Relaxed structures from a DFT study of Zr in place of Hf at the 180° domain wall on (010) in polar orthorhombic (Pca21) HfO2

They can include metastable forms and reference structures, such as a clean host or a free molecule. Learned potentials proposed many of the starting structures, and made any amorphous part.

The defect with the wall at one place (Hf55O112Zr), relaxed in r2SCAN+rVV10:
168
Lattice="5.1112 5.1266 0 -5.1112 5.1266 0 0.0002 0.0001 34.3494" pbc="T T T"
O -1.29 1.347 0.248
O -3.845 6.345 0.247
O 1.266 6.345 0.247
O -1.29 6.473 0.247
Hf 0.037 2.743 1.125
Hf -2.519 4.949 1.125
Hf 2.592 4.948 1.125
Hf 0.037 7.87 1.125
O -3.165 3.197 2.049
O 1.946 3.197 2.049
O -0.61 4.495 2.049
O -0.61 9.622 2.049
O -0.6 1.928 2.847
O -3.155 5.764 2.848
O 1.955 5.764 2.847
O -0.6 7.055 2.848
Hf 0.048 0.176 3.773
Hf 0.048 5.303 3.773
Hf -2.507 7.515 3.773
Hf 2.604 7.515 3.773
O -1.234 3.802 4.669
O -3.789 3.89 4.668
O 1.322 3.89 4.669
O -1.234 8.929 4.668
O -1.234 1.239 5.136
O 1.322 1.326 5.136
O -1.233 6.365 5.136
O 1.322 6.453 5.136
Hf 0.048 2.74 6.031
Hf -2.507 4.952 6.031
Hf 2.604 4.952 6.031
Hf 0.049 7.866 6.031
O -3.155 3.2 6.957
O 1.956 3.2 6.957
O -0.599 4.491 6.958
O -0.599 9.618 6.957
O -0.608 1.932 7.756
O -3.163 5.76 7.756
O 1.948 5.76 7.756
O -0.608 7.059 7.756
Hf 0.039 0.18 8.679
Hf 0.039 5.306 8.679
Hf -2.516 7.512 8.679
Hf 2.595 7.512 8.679
O 1.268 3.782 9.557
O -1.287 3.91 9.558
O 3.824 3.91 9.558
O 1.268 8.909 9.558
O 1.3 1.346 10.044
O -1.256 6.345 10.044
O 3.856 6.345 10.044
O 1.3 6.473 10.044
Hf -0.027 2.743 10.921
Hf -2.582 4.949 10.921
Hf 2.529 4.949 10.922
Hf -0.027 7.869 10.921
O -1.934 3.198 11.847
O 3.178 3.198 11.848
O 0.622 4.494 11.848
O 0.622 9.62 11.848
O 0.611 1.927 12.643
O -1.944 5.764 12.643
O 3.167 5.765 12.643
O 0.611 7.054 12.643
Hf -0.04 0.176 13.569
Hf -0.04 5.302 13.57
Hf -2.595 7.516 13.569
Hf 2.516 7.516 13.569
O 1.242 3.799 14.472
O -1.314 3.893 14.472
O 3.797 3.893 14.472
O 1.242 8.925 14.472
O -1.313 1.332 14.93
O -3.869 6.359 14.93
O 1.243 6.359 14.931
O -1.313 6.459 14.931
Hf -0.036 2.737 15.832
Hf -2.592 4.955 15.832
Hf 2.52 4.955 15.832
Hf -0.036 7.864 15.832
O -1.918 3.218 16.779
O 3.193 3.218 16.779
O 0.638 4.473 16.779
O 0.637 9.6 16.779
O 0.635 1.91 17.537
O -1.92 5.781 17.537
O 3.192 5.781 17.537
O 0.636 7.037 17.536
Hf -0.038 0.173 18.484
Hf -0.038 5.3 18.481
Hf -2.594 7.519 18.482
Hf 2.518 7.518 18.482
O 1.241 3.794 19.391
O -1.314 3.898 19.389
O 3.796 3.898 19.392
O 1.241 8.919 19.388
O -1.317 1.335 19.844
O -3.871 6.357 19.842
O 1.239 6.357 19.841
O -1.316 6.463 19.841
Hf -0.038 2.738 20.748
Hf -2.589 4.955 20.748
Hf -0.038 7.861 20.747
Hf 2.515 4.955 20.75
O -1.916 3.22 21.7
O 3.2 3.225 21.704
O 0.632 4.476 21.695
O 0.645 9.599 21.689
O 0.64 1.918 22.451
O -1.925 5.784 22.453
O 3.172 5.786 22.455
O 0.63 7.041 22.456
Zr -0.038 0.167 23.397
Hf -0.041 5.3 23.402
Hf -2.595 7.521 23.404
Hf 2.514 7.521 23.403
O 1.235 3.795 24.31
O -1.319 3.901 24.312
O 3.786 3.895 24.321
O 1.241 8.911 24.323
O -1.326 1.341 24.766
O -3.871 6.362 24.768
O 1.233 6.354 24.761
O -1.32 6.462 24.761
Hf -0.042 2.737 25.671
Hf -2.597 4.956 25.673
Hf 2.511 4.957 25.672
Hf -0.043 7.861 25.675
O -1.921 3.221 26.621
O 3.187 3.22 26.622
O 0.632 4.473 26.619
O 0.631 9.601 26.617
O 0.634 1.911 27.376
O -1.92 5.783 27.375
O 3.19 5.783 27.375
O 0.636 7.036 27.376
Hf -0.039 0.175 28.322
Hf -0.038 5.3 28.322
Hf -2.595 7.519 28.323
Hf 2.518 7.519 28.322
O 1.24 3.797 29.225
O -1.315 3.896 29.225
O 3.796 3.896 29.225
O 1.24 8.923 29.224
O -1.317 1.33 29.683
O -3.873 6.362 29.684
O 1.239 6.362 29.683
O -1.317 6.456 29.684
Hf -0.042 2.739 30.585
Hf -2.598 4.953 30.584
Hf 2.513 4.953 30.585
Hf -0.042 7.866 30.584
O -1.947 3.202 31.512
O 3.164 3.202 31.512
O 0.609 4.49 31.512
O 0.609 9.617 31.512
O 0.619 1.931 32.308
O -1.936 5.761 32.307
O 3.175 5.761 32.307
O 0.619 7.057 32.307
Hf -0.029 0.18 33.232
Hf -0.029 5.306 33.232
Hf -2.585 7.512 33.232
Hf 2.526 7.512 33.232
O -1.259 3.782 34.11
O -3.814 3.91 34.11
O 1.297 3.91 34.111
O -1.258 8.909 34.11

The defect with the wall at one place (Hf55O112Zr), relaxed in r2SCAN+rVV10:
168
Lattice="5.1112 5.1266 0 -5.1112 5.1266 0 0.0002 0.0001 34.3494" pbc="T T T"
O -1.239 1.345 0.241
O -3.795 6.344 0.241
O 1.316 6.344 0.24
O -1.239 6.472 0.241
Hf 0.087 2.741 1.118
Hf -2.469 4.947 1.118
Hf 2.643 4.947 1.118
Hf 0.087 7.868 1.118
O -3.117 3.197 2.044
O 1.993 3.196 2.044
O -0.562 4.492 2.044
O -0.562 9.619 2.044
O -0.551 1.925 2.839
O -3.106 5.763 2.839
O 2.005 5.763 2.839
O -0.551 7.052 2.839
Hf 0.099 0.174 3.766
Hf 0.099 5.301 3.766
Hf -2.456 7.514 3.766
Hf 2.655 7.514 3.766
O -1.182 3.797 4.668
O -3.738 3.891 4.667
O 1.374 3.891 4.668
O -1.182 8.924 4.668
O -1.183 1.231 5.127
O -1.183 6.357 5.127
O -3.738 6.457 5.127
O 1.373 6.457 5.127
Hf 0.095 2.735 6.028
Hf -2.461 4.953 6.028
Hf 2.651 4.953 6.029
Hf 0.095 7.862 6.028
O -3.133 3.216 6.975
O 1.978 3.217 6.975
O -0.579 4.471 6.975
O -0.577 9.598 6.975
O -0.575 1.909 7.733
O -3.132 5.779 7.733
O 1.979 5.78 7.732
O -0.577 7.035 7.732
Hf 0.097 0.171 8.679
Hf 0.097 5.298 8.677
Hf -2.459 7.517 8.678
Hf 2.654 7.517 8.678
O -1.181 3.792 9.587
O -3.736 3.896 9.587
O 1.374 3.897 9.585
O -1.182 8.918 9.584
O -1.181 1.228 10.037
O -1.18 6.355 10.037
O -3.736 6.46 10.039
O 1.375 6.461 10.036
Hf 0.099 2.736 10.945
Hf -2.456 4.953 10.945
Hf 2.649 4.955 10.944
Hf 0.097 7.859 10.943
O -3.141 3.225 11.899
O 1.977 3.22 11.895
O -0.574 4.476 11.89
O -0.586 9.599 11.884
O -0.582 1.915 12.645
O -3.115 5.786 12.649
O 1.982 5.784 12.649
O -0.57 7.041 12.651
Zr 0.096 0.165 13.592
Hf 0.1 5.299 13.597
Hf -2.455 7.519 13.599
Hf 2.654 7.52 13.6
O -1.175 3.793 14.505
O -3.726 3.895 14.517
O 1.379 3.9 14.507
O -1.181 8.91 14.518
O -1.181 1.235 14.963
O -1.174 6.354 14.956
O -3.727 6.466 14.961
O 1.378 6.46 14.957
Hf 0.102 2.736 15.866
Hf -2.452 4.956 15.869
Hf 2.656 4.955 15.868
Hf 0.103 7.859 15.871
O -3.126 3.218 16.817
O 1.981 3.22 16.816
O -0.572 4.474 16.813
O -0.571 9.6 16.813
O -0.573 1.911 17.572
O -3.13 5.782 17.571
O 1.98 5.782 17.571
O -0.576 7.035 17.572
Hf 0.1 0.173 18.517
Hf 0.099 5.299 18.519
Hf -2.457 7.518 18.518
Hf 2.656 7.518 18.519
O -1.179 3.796 19.421
O -3.734 3.895 19.421
O 1.376 3.896 19.421
O -1.179 8.922 19.42
O -1.177 1.235 19.88
O -1.178 6.362 19.88
O -3.733 6.456 19.879
O 1.378 6.456 19.879
Hf 0.103 2.739 20.781
Hf -2.453 4.953 20.781
Hf 2.659 4.953 20.781
Hf 0.103 7.865 20.781
O -3.103 3.201 21.708
O 2.008 3.201 21.708
O -0.548 4.49 21.708
O -0.548 9.616 21.708
O -0.558 1.93 22.504
O -3.114 5.761 22.504
O 1.997 5.761 22.503
O -0.558 7.057 22.504
Hf 0.09 0.18 23.429
Hf 0.09 5.306 23.429
Hf -2.465 7.512 23.429
Hf 2.646 7.512 23.429
O 1.319 3.782 24.307
O -1.237 3.909 24.307
O 3.875 3.909 24.307
O 1.319 8.908 24.307
O -1.205 1.218 24.793
O -1.205 6.345 24.794
O -3.761 6.473 24.793
O 1.351 6.473 24.793
Hf 0.024 2.743 25.671
Hf -2.532 4.948 25.671
Hf 2.579 4.948 25.671
Hf 0.024 7.869 25.671
O -1.885 3.196 26.595
O -4.441 4.494 26.595
O 0.67 4.494 26.595
O -1.885 8.323 26.595
O 0.661 1.927 27.393
O -1.895 5.763 27.394
O 3.216 5.763 27.393
O 0.661 7.054 27.393
Hf 0.012 0.176 28.319
Hf 0.012 5.303 28.319
Hf -2.543 7.515 28.319
Hf 2.568 7.515 28.319
O 1.294 3.801 29.215
O -1.261 3.889 29.215
O 3.85 3.889 29.215
O 1.294 8.928 29.215
O -1.261 1.326 29.683
O -3.817 6.365 29.683
O 1.294 6.365 29.683
O -1.261 6.452 29.683
Hf 0.012 2.739 30.578
Hf -2.543 4.951 30.577
Hf 2.568 4.951 30.577
Hf 0.012 7.866 30.578
O -1.895 3.2 31.504
O -4.451 4.49 31.504
O 0.66 4.49 31.504
O -1.895 8.326 31.504
O 0.669 1.931 32.302
O -1.887 5.759 32.302
O 3.224 5.759 32.302
O 0.669 7.057 32.302
Hf 0.021 0.179 33.226
Hf 0.021 5.305 33.226
Hf -2.534 7.511 33.225
Hf 2.577 7.511 33.225
O -1.208 3.781 34.104
O -3.763 3.909 34.104
O 1.348 3.908 34.104
O -1.208 8.907 34.104

The defect with the wall at one place (Hf55O112Zr), relaxed in r2SCAN+rVV10:
168
Lattice="5.1112 5.1266 0 -5.1112 5.1266 0 0.0002 0.0001 34.3494" pbc="T T T"
O -1.29 1.345 0.246
O -3.845 6.343 0.246
O 1.266 6.343 0.246
O -1.29 6.472 0.246
Hf 0.037 2.741 1.123
Hf -2.518 4.947 1.123
Hf 2.593 4.947 1.123
Hf 0.037 7.868 1.123
O -3.165 3.195 2.047
O 1.946 3.195 2.048
O -0.61 4.493 2.047
O -0.61 9.62 2.047
O -0.6 1.926 2.846
O -3.155 5.762 2.846
O 1.955 5.762 2.846
O -0.6 7.053 2.846
Hf 0.048 0.175 3.772
Hf 0.048 5.301 3.772
Hf -2.508 7.513 3.772
Hf 2.603 7.513 3.772
O -1.234 3.8 4.667
O -3.79 3.888 4.667
O 1.321 3.888 4.667
O -1.234 8.927 4.667
O -1.234 1.237 5.135
O -1.234 6.364 5.135
O -3.789 6.451 5.135
O 1.322 6.451 5.135
Hf 0.048 2.738 6.029
Hf -2.507 4.95 6.03
Hf 2.604 4.95 6.03
Hf 0.048 7.864 6.03
O -3.155 3.198 6.956
O 1.956 3.198 6.956
O -0.6 4.489 6.956
O -0.599 9.616 6.956
O -0.608 1.93 7.754
O -3.164 5.758 7.754
O 1.947 5.758 7.754
O -0.608 7.057 7.754
Hf 0.039 0.178 8.678
Hf 0.039 5.304 8.678
Hf -2.517 7.51 8.678
Hf 2.594 7.51 8.678
O 1.268 3.78 9.556
O -1.288 3.908 9.556
O 3.823 3.908 9.556
O 1.268 8.907 9.556
O 1.299 1.344 10.042
O -1.257 6.343 10.042
O 3.855 6.343 10.042
O 1.299 6.471 10.043
Hf -0.027 2.741 10.92
Hf -2.583 4.947 10.92
Hf 2.529 4.947 10.92
Hf -0.027 7.868 10.92
O -1.934 3.196 11.846
O 3.177 3.196 11.846
O 0.622 4.492 11.845
O 0.621 9.619 11.846
O 0.61 1.925 12.642
O -1.944 5.763 12.641
O 3.167 5.762 12.642
O 0.611 7.052 12.641
Hf -0.039 0.173 13.569
Hf -0.039 5.301 13.567
Hf -2.596 7.514 13.568
Hf 2.516 7.514 13.568
O 1.242 3.798 14.47
O -1.313 3.891 14.469
O 3.798 3.89 14.471
O 1.243 8.924 14.468
O -1.313 1.33 14.931
O -3.868 6.358 14.93
O 1.242 6.358 14.928
O -1.313 6.458 14.929
Hf -0.036 2.738 15.83
Hf -2.587 4.953 15.831
Hf 2.518 4.953 15.832
Hf -0.035 7.86 15.83
O -1.914 3.22 16.782
O 3.202 3.224 16.786
O 0.636 4.476 16.777
O 0.647 9.598 16.771
O 0.64 1.916 17.533
O -1.924 5.783 17.537
O 3.173 5.785 17.536
O 0.63 7.04 17.539
Zr -0.037 0.166 18.48
Hf -0.041 5.299 18.484
Hf -2.595 7.52 18.486
Hf 2.515 7.518 18.485
O 1.235 3.793 19.393
O -1.319 3.9 19.395
O 3.786 3.895 19.404
O 1.24 8.91 19.404
O -1.325 1.34 19.848
O -3.871 6.361 19.85
O 1.234 6.353 19.844
O -1.319 6.461 19.844
Hf -0.042 2.736 20.754
Hf -2.597 4.955 20.756
Hf 2.512 4.956 20.756
Hf -0.043 7.859 20.757
O -1.92 3.221 21.704
O 3.19 3.219 21.706
O 0.634 4.471 21.703
O 0.633 9.598 21.702
O 0.633 1.909 22.458
O -1.92 5.782 22.457
O 3.19 5.782 22.457
O 0.636 7.034 22.457
Hf -0.042 0.172 23.404
Hf -0.041 5.298 23.405
Hf -2.597 7.518 23.405
Hf 2.515 7.518 23.405
O 1.236 3.792 24.313
O -1.319 3.898 24.314
O 3.792 3.898 24.314
O 1.236 8.918 24.312
O -1.319 1.335 24.764
O -3.875 6.355 24.764
O 1.236 6.355 24.764
O -1.319 6.461 24.764
Hf -0.041 2.735 25.671
Hf -2.597 4.955 25.671
Hf 2.514 4.955 25.672
Hf -0.041 7.862 25.671
O -1.923 3.217 26.617
O 3.188 3.217 26.617
O 0.632 4.472 26.617
O 0.632 9.599 26.617
O 0.635 1.909 27.375
O -1.921 5.78 27.375
O 3.19 5.78 27.375
O 0.635 7.035 27.374
Hf -0.038 0.172 28.321
Hf -0.039 5.299 28.321
Hf -2.594 7.517 28.321
Hf 2.517 7.517 28.321
O 1.24 3.795 29.223
O -1.316 3.894 29.223
O 3.796 3.894 29.223
O 1.24 8.921 29.223
O -1.317 1.328 29.682
O -3.872 6.361 29.682
O 1.239 6.361 29.682
O -1.317 6.455 29.682
Hf -0.042 2.738 30.583
Hf -2.598 4.952 30.583
Hf 2.513 4.951 30.583
Hf -0.042 7.864 30.583
O -1.947 3.2 31.51
O 3.164 3.2 31.51
O 0.609 4.489 31.51
O 0.608 9.616 31.51
O 0.62 1.929 32.306
O -1.936 5.76 32.306
O 3.175 5.76 32.306
O 0.619 7.056 32.306
Hf -0.029 0.178 33.231
Hf -0.029 5.305 33.231
Hf -2.584 7.51 33.231
Hf 2.527 7.51 33.231
O -1.258 3.781 34.109
O -3.814 3.908 34.109
O 1.297 3.908 34.109
O -1.258 8.907 34.109

The defect with the wall at one place (Hf55O112Zr), relaxed in r2SCAN+rVV10:
168
Lattice="5.1112 5.1266 0 -5.1112 5.1266 0 0.0002 0.0001 34.3494" pbc="T T T"
O -1.29 1.345 0.246
O -3.845 6.343 0.246
O 1.266 6.344 0.246
O -1.29 6.472 0.246
Hf 0.037 2.741 1.124
Hf -2.518 4.947 1.124
Hf 2.593 4.947 1.124
Hf 0.037 7.868 1.124
O -3.166 3.196 2.049
O 1.944 3.196 2.05
O -0.611 4.492 2.049
O -0.611 9.619 2.049
O -0.6 1.925 2.845
O -3.155 5.763 2.845
O 1.956 5.763 2.845
O -0.6 7.052 2.845
Hf 0.051 0.174 3.772
Hf 0.051 5.301 3.772
Hf -2.505 7.514 3.772
Hf 2.606 7.514 3.772
O -1.23 3.797 4.673
O -3.786 3.891 4.673
O 1.325 3.891 4.673
O -1.23 8.924 4.673
O 1.324 1.33 5.133
O -1.231 6.358 5.133
O 3.88 6.358 5.133
O 1.324 6.456 5.133
Hf 0.048 2.735 6.034
Hf -2.508 4.952 6.034
Hf 2.603 4.952 6.034
Hf 0.047 7.862 6.034
O -3.178 3.214 6.978
O 1.933 3.214 6.978
O -0.623 4.473 6.979
O -0.623 9.6 6.978
O -0.623 1.91 7.739
O -3.178 5.778 7.739
O 1.933 5.777 7.739
O -0.622 7.037 7.74
Hf 0.048 0.172 8.684
Hf 0.048 5.298 8.684
Hf -2.508 7.516 8.684
Hf 2.604 7.516 8.684
O -1.231 3.795 9.585
O -3.787 3.893 9.585
O 1.325 3.893 9.585
O -1.231 8.921 9.586
O -1.23 1.233 10.045
O -1.23 6.36 10.045
O -3.785 6.454 10.045
O 1.326 6.454 10.045
Hf 0.051 2.737 10.946
Hf -2.505 4.95 10.946
Hf 2.607 4.95 10.946
Hf 0.052 7.864 10.946
O -3.154 3.198 11.873
O 1.956 3.2 11.873
O -0.6 4.488 11.873
O -0.599 9.615 11.874
O -0.609 1.928 12.669
O -3.166 5.76 12.668
O 1.945 5.759 12.668
O -0.61 7.055 12.668
Hf 0.039 0.177 13.596
Hf 0.039 5.304 13.593
Hf -2.517 7.51 13.594
Hf 2.595 7.509 13.594
O 1.269 3.781 14.473
O -1.287 3.908 14.472
O 3.824 3.906 14.474
O 1.27 8.906 14.47
O 1.3 1.345 14.959
O -1.256 6.344 14.958
O 3.855 6.343 14.961
O 1.3 6.471 14.958
Hf -0.027 2.744 15.836
Hf -2.579 4.947 15.837
Hf 2.526 4.947 15.838
Hf -0.027 7.865 15.835
O -1.931 3.199 16.766
O 3.183 3.202 16.77
O 0.618 4.497 16.761
O 0.628 9.62 16.753
O 0.615 1.934 17.557
O -1.95 5.765 17.561
O 3.147 5.767 17.56
O 0.604 7.058 17.562
Zr -0.039 0.169 18.483
Hf -0.043 5.302 18.488
Hf -2.597 7.517 18.49
Hf 2.513 7.516 18.489
O 1.236 3.799 19.39
O -1.317 3.895 19.392
O 3.788 3.889 19.401
O 1.242 8.917 19.402
O 1.236 6.357 19.85
O -1.316 6.457 19.85
O -1.322 1.337 19.854
O -3.868 6.365 19.856
Hf -0.04 2.737 20.754
Hf -2.595 4.954 20.756
Hf 2.513 4.955 20.755
Hf -0.041 7.86 20.757
O -1.921 3.22 21.703
O 3.188 3.218 21.705
O 0.633 4.473 21.701
O 0.632 9.6 21.701
O 0.63 1.911 22.46
O -1.923 5.781 22.459
O 3.187 5.781 22.459
O 0.633 7.036 22.46
Hf -0.043 0.173 23.404
Hf -0.042 5.299 23.406
Hf -2.598 7.518 23.406
Hf 2.514 7.518 23.405
O 1.236 3.793 24.313
O -1.32 3.898 24.313
O 3.791 3.898 24.314
O 1.236 8.919 24.312
O -1.32 1.335 24.764
O -3.876 6.356 24.765
O 1.236 6.356 24.764
O -1.319 6.461 24.764
Hf -0.042 2.735 25.671
Hf -2.598 4.955 25.672
Hf 2.513 4.955 25.672
Hf -0.042 7.862 25.671
O -1.924 3.217 26.617
O 3.187 3.216 26.617
O 0.631 4.473 26.617
O 0.631 9.599 26.617
O 0.633 1.909 27.375
O -1.923 5.78 27.375
O 3.189 5.78 27.375
O 0.633 7.036 27.375
Hf -0.039 0.173 28.321
Hf -0.039 5.3 28.321
Hf -2.595 7.517 28.321
Hf 2.516 7.517 28.321
O 1.239 3.795 29.223
O -1.316 3.894 29.223
O 3.795 3.894 29.223
O 1.239 8.922 29.223
O -1.317 1.329 29.682
O -3.873 6.361 29.682
O 1.238 6.361 29.682
O -1.317 6.455 29.682
Hf -0.043 2.738 30.584
Hf -2.598 4.952 30.583
Hf 2.513 4.952 30.583
Hf -0.043 7.864 30.584
O -1.947 3.2 31.511
O 3.164 3.2 31.511
O 0.608 4.489 31.511
O 0.608 9.616 31.511
O 0.619 1.929 32.306
O -1.936 5.76 32.306
O 3.175 5.76 32.306
O 0.619 7.056 32.306
Hf -0.029 0.178 33.231
Hf -0.029 5.305 33.231
Hf -2.585 7.511 33.231
Hf 2.526 7.511 33.231
O -1.258 3.78 34.109
O -3.813 3.908 34.109
O 1.298 3.908 34.109
O -1.258 8.907 34.109

The defect with the wall at one place (Hf55O112Zr), relaxed in r2SCAN+rVV10:
168
Lattice="5.1112 5.1266 0 -5.1112 5.1266 0 0.0002 0.0001 34.3494" pbc="T T T"
O -1.239 1.345 0.241
O -3.794 6.344 0.241
O 1.317 6.344 0.241
O -1.238 6.472 0.241
Hf 0.088 2.741 1.119
Hf -2.468 4.948 1.119
Hf 2.643 4.947 1.119
Hf 0.088 7.868 1.119
O -3.116 3.196 2.045
O 1.995 3.196 2.045
O -0.561 4.492 2.045
O -0.561 9.619 2.045
O -0.55 1.925 2.84
O -3.106 5.763 2.84
O 2.005 5.763 2.84
O -0.55 7.052 2.84
Hf 0.1 0.174 3.767
Hf 0.101 5.301 3.767
Hf -2.455 7.514 3.767
Hf 2.656 7.514 3.767
O -1.18 3.797 4.668
O -3.736 3.891 4.668
O 1.375 3.891 4.669
O -1.18 8.923 4.668
O -1.181 1.231 5.127
O -1.181 6.358 5.127
O -3.737 6.457 5.127
O 1.374 6.457 5.127
Hf 0.097 2.735 6.029
Hf -2.459 4.953 6.029
Hf 2.652 4.953 6.029
Hf 0.097 7.862 6.029
O -3.132 3.217 6.976
O 1.98 3.216 6.976
O -0.576 4.471 6.976
O -0.576 9.598 6.976
O -0.575 1.909 7.733
O -3.13 5.78 7.733
O 1.981 5.78 7.733
O -0.574 7.035 7.733
Hf 0.099 0.172 8.679
Hf 0.099 5.298 8.679
Hf -2.456 7.517 8.679
Hf 2.655 7.517 8.679
O -1.179 3.791 9.587
O -3.734 3.897 9.586
O 1.377 3.897 9.586
O -1.179 8.918 9.586
O -1.179 1.228 10.038
O -1.179 6.355 10.038
O -3.735 6.46 10.038
O 1.377 6.46 10.038
Hf 0.099 2.734 10.945
Hf -2.457 4.954 10.945
Hf 2.655 4.953 10.945
Hf 0.099 7.862 10.945
O -3.13 3.216 11.891
O 1.982 3.216 11.891
O -0.575 4.472 11.891
O -0.574 9.599 11.891
O -0.575 1.909 12.65
O -3.132 5.779 12.649
O 1.979 5.779 12.649
O -0.576 7.035 12.648
Hf 0.097 0.172 13.597
Hf 0.096 5.299 13.594
Hf -2.459 7.516 13.595
Hf 2.653 7.517 13.595
O -1.182 3.795 14.498
O -3.737 3.893 14.498
O 1.373 3.893 14.496
O -1.183 8.921 14.496
O -1.181 1.235 14.958
O -1.179 6.361 14.956
O -3.735 6.454 14.959
O 1.375 6.455 14.956
Hf 0.101 2.74 15.858
Hf -2.452 4.951 15.859
Hf 2.652 4.951 15.857
Hf 0.101 7.862 15.857
O -3.112 3.205 16.792
O 2.005 3.201 16.787
O -0.547 4.493 16.784
O -0.557 9.618 16.777
O -0.563 1.939 17.581
O -3.097 5.764 17.583
O 1.999 5.761 17.583
O -0.553 7.062 17.585
Zr 0.086 0.174 18.505
Hf 0.089 5.306 18.509
Hf -2.464 7.513 18.51
Hf 2.644 7.512 18.512
O 1.319 3.784 19.388
O -1.236 3.909 19.389
O 3.871 3.902 19.398
O 1.326 8.901 19.402
O -1.209 1.224 19.88
O -1.203 6.344 19.875
O -3.754 6.478 19.88
O 1.349 6.468 19.875
Hf 0.026 2.743 20.755
Hf -2.53 4.949 20.755
Hf 2.579 4.948 20.757
Hf 0.025 7.866 20.758
O -1.879 3.2 21.683
O -4.439 4.493 21.682
O 0.675 4.493 21.682
O -1.881 8.325 21.686
O 0.662 1.927 22.478
O -1.892 5.765 22.477
O 3.218 5.765 22.477
O 0.665 7.052 22.478
Hf 0.012 0.175 23.404
Hf 0.013 5.301 23.405
Hf -2.543 7.515 23.405
Hf 2.569 7.516 23.404
O 1.293 3.798 24.305
O -1.262 3.893 24.306
O 3.849 3.892 24.306
O 1.294 8.925 24.305
O -1.261 1.331 24.765
O -3.817 6.359 24.765
O 1.294 6.36 24.765
O -1.261 6.457 24.765
Hf 0.016 2.736 25.666
Hf -2.54 4.954 25.666
Hf 2.571 4.954 25.666
Hf 0.016 7.863 25.666
O -1.87 3.216 26.611
O -4.425 4.474 26.611
O 0.686 4.474 26.611
O -1.87 8.343 26.611
O 0.686 1.91 27.372
O -1.87 5.779 27.372
O 3.241 5.779 27.371
O 0.686 7.037 27.372
Hf 0.015 0.173 28.316
Hf 0.015 5.3 28.316
Hf -2.541 7.517 28.316
Hf 2.57 7.517 28.316
O 1.293 3.796 29.218
O -1.263 3.894 29.218
O 3.849 3.894 29.218
O 1.293 8.922 29.218
O -1.264 1.329 29.677
O -3.819 6.361 29.678
O 1.292 6.361 29.677
O -1.264 6.455 29.678
Hf 0.011 2.738 30.578
Hf -2.545 4.952 30.578
Hf 2.566 4.952 30.578
Hf 0.011 7.865 30.578
O -1.895 3.2 31.505
O -4.45 4.489 31.505
O 0.661 4.489 31.505
O -1.895 8.327 31.505
O 0.672 1.929 32.301
O -1.884 5.76 32.301
O 3.227 5.76 32.301
O 0.671 7.056 32.301
Hf 0.022 0.178 33.226
Hf 0.022 5.305 33.226
Hf -2.533 7.511 33.226
Hf 2.578 7.511 33.226
O -1.207 3.781 34.104
O -3.763 3.908 34.104
O 1.349 3.908 34.104
O -1.207 8.907 34.104
